Relaxed crystal structures

TbZn (Pm-3m), relaxed in PBE:
{"group": "Pm-3m", "cell": {"a": 3.583}, "sites": [["Tb", "1a", 0, 0, 0], ["Zn", "1b", 0.5, 0.5, 0.5]]}

TbPdZn (P-62m), relaxed in PBE:
{"group": "P-62m", "cell": {"a": 7.35, "c": 3.848}, "sites": [["Tb", "3f", 0.5959, 0, 0], ["Zn", "3g", 0.2521, 0, 0.5], ["Pd", "1a", 0, 0, 0], ["Pd", "2d", "1/3", "2/3", 0.5]]}

TbPtZn (Pnma), relaxed in PBE:
{"group": "Pnma", "cell": {"a": 7.006, "b": 4.151, "c": 8.206}, "sites": [["Tb", "4c", 0.042, 0.25, 0.6874], ["Zn", "4c", 0.1392, 0.25, 0.065], ["Pt", "4c", 0.2531, 0.25, 0.3808]]}

TbPt2Zn (Fm-3m), relaxed in PBE:
{"group": "Fm-3m", "cell": {"a": 6.649}, "sites": [["Tb", "4a", 0, 0, 0], ["Zn", "4b", 0.5, 0.5, 0.5], ["Pt", "8c", 0.25, 0.25, 0.25]]}

TbPd2Zn (Fm-3m), relaxed in PBE:
{"group": "Fm-3m", "cell": {"a": 6.639}, "sites": [["Tb", "4a", 0, 0, 0], ["Zn", "4b", 0.5, 0.5, 0.5], ["Pd", "8c", 0.25, 0.25, 0.25]]}

TbRhZn (Pnma), relaxed in PBE:
{"group": "Pnma", "cell": {"a": 6.975, "b": 4.055, "c": 8.123}, "sites": [["Tb", "4c", 0.0388, 0.25, 0.6851], ["Zn", "4c", 0.1376, 0.25, 0.0642], ["Rh", "4c", 0.2563, 0.25, 0.378]]}

TbRh2Zn (Fm-3m), relaxed in PBE:
{"group": "Fm-3m", "cell": {"a": 6.469}, "sites": [["Tb", "4a", 0, 0, 0], ["Zn", "4b", 0.5, 0.5, 0.5], ["Rh", "8c", 0.25, 0.25, 0.25]]}

TbPt2Zn (P63/mmc), relaxed in PBE:
{"group": "P6_3/mmc", "cell": {"a": 4.412, "c": 9.039}, "sites": [["Tb", "2c", "1/3", "2/3", 0.25], ["Zn", "2a", 0, 0, 0], ["Pt", "4f", "1/3", "2/3", 0.5838]]}

TbAuZn (Pnma), relaxed in PBE:
{"group": "Pnma", "cell": {"a": 6.932, "b": 4.559, "c": 7.897}, "sites": [["Tb", "4c", 0.0075, 0.25, 0.7121], ["Zn", "4c", 0.1931, 0.25, 0.0795], ["Au", "4c", 0.2756, 0.25, 0.4096]]}

TbCuZn (Pnma), relaxed in PBE:
{"group": "Pnma", "cell": {"a": 6.951, "b": 4.413, "c": 7.443}, "sites": [["Tb", "4c", 0.0141, 0.25, 0.7043], ["Zn", "4c", 0.1867, 0.25, 0.0809], ["Cu", "4c", 0.293, 0.25, 0.4114]]}

Tb2PtAuZn2 (Pmc21), relaxed in PBE:
{"group": "Pmc2_1", "cell": {"a": 4.418, "b": 7.977, "c": 6.915}, "sites": [["Tb", "2a", 0, 0.436, 0.025], ["Zn", "2a", 0, 0.82, 0.1494], ["Pt", "2a", 0, 0.1401, 0.2583], ["Tb", "2b", 0.5, 0.0502, 0.9758], ["Zn", "2b", 0.5, 0.6841, 0.8322], ["Au", "2b", 0.5, 0.3577, 0.7283]]}

TbAgZn (Pnma), relaxed in PBE:
{"group": "Pnma", "cell": {"a": 6.917, "b": 4.631, "c": 7.947}, "sites": [["Tb", "4c", 0.0035, 0.25, 0.7185], ["Zn", "4c", 0.2082, 0.25, 0.083], ["Ag", "4c", 0.283, 0.25, 0.4147]]}

Tb2CuAuZn2 (Pmc21), relaxed in PBE:
{"group": "Pmc2_1", "cell": {"a": 4.475, "b": 7.682, "c": 6.98}, "sites": [["Tb", "2a", 0, 0.4567, 0.011], ["Zn", "2a", 0, 0.8418, 0.1866], ["Cu", "2a", 0, 0.1611, 0.2909], ["Tb", "2b", 0.5, 0.0418, 0.9902], ["Zn", "2b", 0.5, 0.6819, 0.81], ["Au", "2b", 0.5, 0.3423, 0.7216]]}

TbCuZn (Imm2), relaxed in PBE:
{"group": "Imm2", "cell": {"a": 4.403, "b": 7.019, "c": 7.419}, "sites": [["Tb", "2a", 0, 0, 0.543], ["Tb", "2b", 0, 0.5, 0.4608], ["Cu", "4d", 0, 0.2002, 0.1683], ["Zn", "4d", 0, 0.3011, 0.8362]]}
